Relaxed structures: P4/nmm BaHI(001) on P63/mmc MoSe2(0001)

5 cells of BaHI(001) on 12 of MoSe2(0001), with [110] along [11-20]; the film is strained by +3.2% and −0.7% in the plane and −1.1% along its normal. The learned potential PET-MAD placed the film on the substrate, for up to three pairs of terminations. DFT then relaxed up to 6 Å on each side of the interface, with the rest of the substrate held and the rest of the film rigid, and the same atoms of each slab alone.

The interface (30 Ba, 30 H, 30 I, 48 Mo and 96 Se atoms), relaxed in r2SCAN+rVV10:
234
Lattice="6.6199 0 0 -3.31 17.1991 0 0 0 60.48" pbc="T T F"
Se 1.66 0.955 6.807
Se 4.97 0.955 6.807
Se 0.005 3.822 6.807
Se 3.315 3.822 6.807
Se 1.66 6.688 6.807
Se 4.97 6.688 6.807
Se 0.005 9.555 6.807
Se 3.315 9.555 6.807
Se -1.65 12.421 6.807
Se 1.66 12.421 6.807
Se 0.005 15.288 6.807
Se 3.315 15.288 6.807
Mo 0.003 1.91 8.461
Mo 3.313 1.91 8.461
Mo 1.658 4.777 8.461
Mo 4.968 4.777 8.461
Mo 0.003 7.643 8.461
Mo 3.313 7.643 8.461
Mo -1.652 10.51 8.461
Mo 1.658 10.51 8.461
Mo 0.003 13.376 8.461
Mo 3.313 13.376 8.461
Mo -1.652 16.243 8.461
Mo 1.658 16.243 8.461
Se 1.657 0.954 10.11
Se 4.967 0.954 10.11
Se 0.002 3.82 10.11
Se 3.312 3.82 10.11
Se 1.657 6.687 10.11
Se 4.967 6.687 10.11
Se 0.002 9.553 10.11
Se 3.312 9.553 10.11
Se -1.653 12.42 10.11
Se 1.657 12.42 10.11
Se 0.002 15.286 10.11
Se 3.312 15.286 10.11
Se 0 1.911 13.395
Se 3.31 1.911 13.395
Se 1.655 4.777 13.395
Se 4.965 4.777 13.395
Se 0 7.644 13.395
Se 3.31 7.644 13.395
Se -1.655 10.511 13.395
Se 1.655 10.511 13.395
Se 0 13.377 13.395
Se 3.31 13.377 13.395
Se -1.655 16.244 13.395
Se 1.655 16.244 13.395
Mo 1.655 0.956 15.054
Mo 4.965 0.956 15.054
Mo 0 3.822 15.054
Mo 3.31 3.822 15.054
Mo 1.655 6.689 15.054
Mo 4.965 6.689 15.054
Mo 0 9.555 15.054
Mo 3.31 9.555 15.054
Mo -1.655 12.422 15.054
Mo 1.655 12.422 15.054
Mo 0 15.288 15.054
Mo 3.31 15.288 15.054
Se 0 1.911 16.714
Se 3.31 1.911 16.714
Se 1.655 4.777 16.714
Se 4.965 4.777 16.714
Se 0 7.644 16.714
Se 3.31 7.644 16.714
Se -1.655 10.511 16.714
Se 1.655 10.511 16.714
Se 0 13.377 16.714
Se 3.31 13.377 16.714
Se -1.655 16.244 16.714
Se 1.655 16.244 16.714
Se 1.655 0.956 19.958
Se 4.965 0.956 19.958
Se 0 3.822 19.958
Se 3.31 3.822 19.958
Se 1.655 6.689 19.958
Se 4.965 6.689 19.958
Se 0 9.555 19.958
Se 3.31 9.555 19.958
Se -1.655 12.422 19.958
Se 1.655 12.422 19.958
Se 0 15.288 19.958
Se 3.31 15.288 19.958
Mo 0 1.911 21.617
Mo 3.31 1.911 21.617
Mo 1.655 4.777 21.617
Mo 4.965 4.777 21.617
Mo 0 7.644 21.617
Mo 3.31 7.644 21.617
Mo -1.655 10.511 21.617
Mo 1.655 10.511 21.617
Mo 0 13.377 21.617
Mo 3.31 13.377 21.617
Mo -1.655 16.244 21.617
Mo 1.655 16.244 21.617
Se 1.655 0.956 23.277
Se 4.965 0.956 23.277
Se 0 3.822 23.277
Se 3.31 3.822 23.277
Se 1.655 6.689 23.277
Se 4.965 6.689 23.277
Se 0 9.555 23.277
Se 3.31 9.555 23.277
Se -1.655 12.422 23.277
Se 1.655 12.422 23.277
Se 0 15.288 23.277
Se 3.31 15.288 23.277
Se -0.011 1.902 26.496
Se 3.31 1.909 26.51
Se 1.653 4.78 26.484
Se 4.95 4.787 26.494
Se -0.01 7.656 26.496
Se 3.31 7.664 26.506
Se -1.666 10.527 26.53
Se 1.649 10.523 26.526
Se -0.005 13.379 26.547
Se 3.304 13.38 26.542
Se -1.659 16.235 26.525
Se 1.642 16.238 26.535
Mo -0.009 3.829 28.133
Mo 1.651 6.692 28.141
Mo 1.65 0.963 28.158
Mo 4.961 0.959 28.177
Mo 3.301 3.826 28.158
Mo 4.96 6.692 28.158
Mo -0.01 9.556 28.17
Mo 3.302 9.56 28.183
Mo -1.662 12.427 28.2
Mo 1.651 12.422 28.2
Mo -0.01 15.291 28.201
Mo 3.302 15.297 28.189
Se 0.004 1.937 29.799
Se 3.3 1.923 29.829
Se 1.634 4.783 29.787
Se 4.964 4.778 29.813
Se 0.005 7.631 29.799
Se 3.299 7.635 29.825
Se -1.659 10.505 29.849
Se 1.637 10.495 29.837
Se -1.669 16.271 29.835
Se -0.003 13.375 29.86
Se 3.305 13.392 29.855
Se 1.649 16.256 29.854
I 5.857 1.326 33.33
I 2.591 4.788 33.333
I -0.765 8.25 33.329
I 2.574 11.676 33.297
I -0.739 15.098 33.301
Ba 2.563 1.343 34.621
Ba -0.741 4.789 34.628
Ba 2.562 8.234 34.622
Ba -0.744 11.672 34.605
Ba 2.565 15.104 34.606
H 0.909 3.065 35.887
H 4.223 3.064 35.893
H 0.909 6.511 35.887
H 4.222 6.512 35.894
H 0.911 9.956 35.884
H 4.214 9.958 35.888
H -2.399 13.389 35.882
H 0.912 13.385 35.881
H -2.399 16.82 35.885
H 0.904 16.818 35.889
Ba 5.873 1.341 37.176
Ba 2.567 4.788 37.177
Ba -0.747 8.236 37.176
Ba 2.565 11.672 37.176
Ba -0.745 15.103 37.175
I 2.565 1.348 38.446
I -0.745 4.788 38.446
I 2.565 8.228 38.446
I -0.745 11.668 38.446
I 2.565 15.107 38.446
I 5.874 1.349 40.88
I 2.564 4.789 40.88
I -0.746 8.229 40.88
I 2.564 11.669 40.88
I -0.746 15.109 40.88
Ba 2.563 1.349 42.162
Ba -0.747 4.789 42.162
Ba 2.563 8.229 42.162
Ba -0.747 11.668 42.162
Ba 2.563 15.108 42.162
H 0.909 3.07 43.474
H 4.217 3.071 43.47
H 0.907 6.511 43.47
H 4.219 6.51 43.474
H 0.909 9.95 43.474
H 4.217 9.951 43.47
H -2.401 13.389 43.474
H 0.907 13.391 43.47
H -2.403 16.831 43.47
H 0.909 16.829 43.474
Ba 5.874 1.35 44.783
Ba 2.564 4.79 44.783
Ba -0.746 8.229 44.783
Ba 2.564 11.669 44.783
Ba -0.746 15.109 44.783
I 2.565 1.348 46.064
I -0.745 4.788 46.064
I 2.565 8.228 46.064
I -0.745 11.668 46.064
I 2.565 15.107 46.064
I 5.874 1.349 48.499
I 2.564 4.789 48.499
I -0.746 8.229 48.499
I 2.564 11.669 48.499
I -0.746 15.109 48.499
Ba 2.56 1.351 49.75
Ba -0.75 4.791 49.75
Ba 2.56 8.23 49.75
Ba -0.75 11.67 49.75
Ba 2.56 15.11 49.75
H 0.904 3.068 51.05
H 4.218 3.073 51.048
H 0.908 6.513 51.048
H 4.214 6.508 51.05
H 0.904 9.947 51.05
H 4.218 9.952 51.048
H -2.406 13.387 51.05
H 0.908 13.392 51.048
H -2.402 16.832 51.048
H 0.904 16.827 51.05
Ba 5.875 1.353 52.322
Ba 2.565 4.792 52.322
Ba -0.745 8.232 52.322
Ba 2.565 11.672 52.322
Ba -0.745 15.112 52.322
I 2.568 1.35 53.712
I -0.742 4.79 53.712
I 2.568 8.23 53.712
I -0.742 11.669 53.712
I 2.568 15.109 53.712

The strained slab of P4/nmm BaHI(001) alone (30 Ba, 30 H and 30 I atoms), relaxed in r2SCAN+rVV10:
90
Lattice="6.6199 0 0 -3.31 17.1991 0 0 0 33.6" pbc="T T F"
I 5.875 1.349 6.571
I 2.565 4.787 6.575
I -0.744 8.227 6.574
I 2.566 11.667 6.571
I -0.744 15.106 6.569
Ba 2.566 1.349 7.927
Ba -0.744 4.788 7.93
Ba 2.566 8.229 7.929
Ba -0.744 11.669 7.926
Ba 2.566 15.108 7.924
H 0.91 3.067 9.209
H 4.221 3.066 9.209
H 0.911 6.507 9.209
H 4.219 6.508 9.21
H 0.91 9.948 9.209
H 4.221 9.948 9.208
H -2.4 13.388 9.207
H 0.911 13.387 9.208
H -2.399 16.826 9.207
H 0.909 16.826 9.207
Ba 5.876 1.346 10.489
Ba 2.566 4.787 10.488
Ba -0.744 8.228 10.489
Ba 2.566 11.668 10.489
Ba -0.744 15.107 10.489
I 2.567 1.346 11.764
I -0.743 4.786 11.764
I 2.567 8.226 11.764
I -0.743 11.665 11.764
I 2.566 15.105 11.764
I 5.875 1.347 14.199
I 2.565 4.787 14.199
I -0.744 8.227 14.199
I 2.566 11.667 14.199
I -0.744 15.107 14.199
Ba 2.565 1.347 15.48
Ba -0.745 4.786 15.48
Ba 2.565 8.226 15.48
Ba -0.745 11.666 15.48
Ba 2.565 15.106 15.48
H 0.911 3.068 16.792
H 4.218 3.069 16.789
H 0.908 6.509 16.789
H 4.221 6.508 16.792
H 0.911 9.947 16.792
H 4.218 9.949 16.789
H -2.399 13.387 16.792
H 0.908 13.389 16.789
H -2.402 16.828 16.789
H 0.911 16.827 16.792
Ba 5.875 1.348 18.101
Ba 2.566 4.787 18.101
Ba -0.744 8.227 18.101
Ba 2.566 11.667 18.101
Ba -0.744 15.107 18.101
I 2.567 1.346 19.383
I -0.743 4.786 19.383
I 2.567 8.226 19.383
I -0.743 11.665 19.383
I 2.566 15.105 19.383
I 5.875 1.347 21.817
I 2.565 4.787 21.817
I -0.744 8.227 21.817
I 2.566 11.667 21.817
I -0.744 15.107 21.817
Ba 2.561 1.349 23.069
Ba -0.749 4.788 23.069
Ba 2.561 8.228 23.069
Ba -0.749 11.668 23.069
Ba 2.561 15.108 23.069
H 0.906 3.065 24.368
H 4.219 3.071 24.366
H 0.909 6.51 24.366
H 4.216 6.505 24.368
H 0.906 9.945 24.368
H 4.219 9.95 24.366
H -2.404 13.385 24.368
H 0.909 13.39 24.366
H -2.401 16.83 24.366
H 0.906 16.825 24.368
Ba 5.877 1.35 25.641
Ba 2.567 4.79 25.641
Ba -0.743 8.23 25.641
Ba 2.567 11.67 25.641
Ba -0.743 15.11 25.641
I 2.569 1.348 27.031
I -0.741 4.788 27.031
I 2.569 8.227 27.031
I -0.741 11.667 27.031
I 2.569 15.107 27.031
